Relaxed surfaces of Hf3N4H2 (R-3m)

Miller indices refer to the conventional cell with roughly a = 3.2 Å, c = 32.6 Å. A slab's termination, or an adsorbate's site, needn't be the most stable one. Unless it was free, the lattice is the bulk crystal's, which may come from another functional.

A (0001) slab (2 H, 3 Hf and 4 N atoms), relaxed in r2SCAN:
9
Lattice="3.2558 0 0 -1.6279 2.8196 0 0 0 24.3904" pbc="T T F"
H 0 0 7.503
N 0 0 8.518
Hf 0 1.88 9.609
N 1.628 0.94 10.87
Hf 0 0 12.195
N 0 1.88 13.52
Hf 1.628 0.94 14.781
N 0 0 15.872
H 0 0 16.888
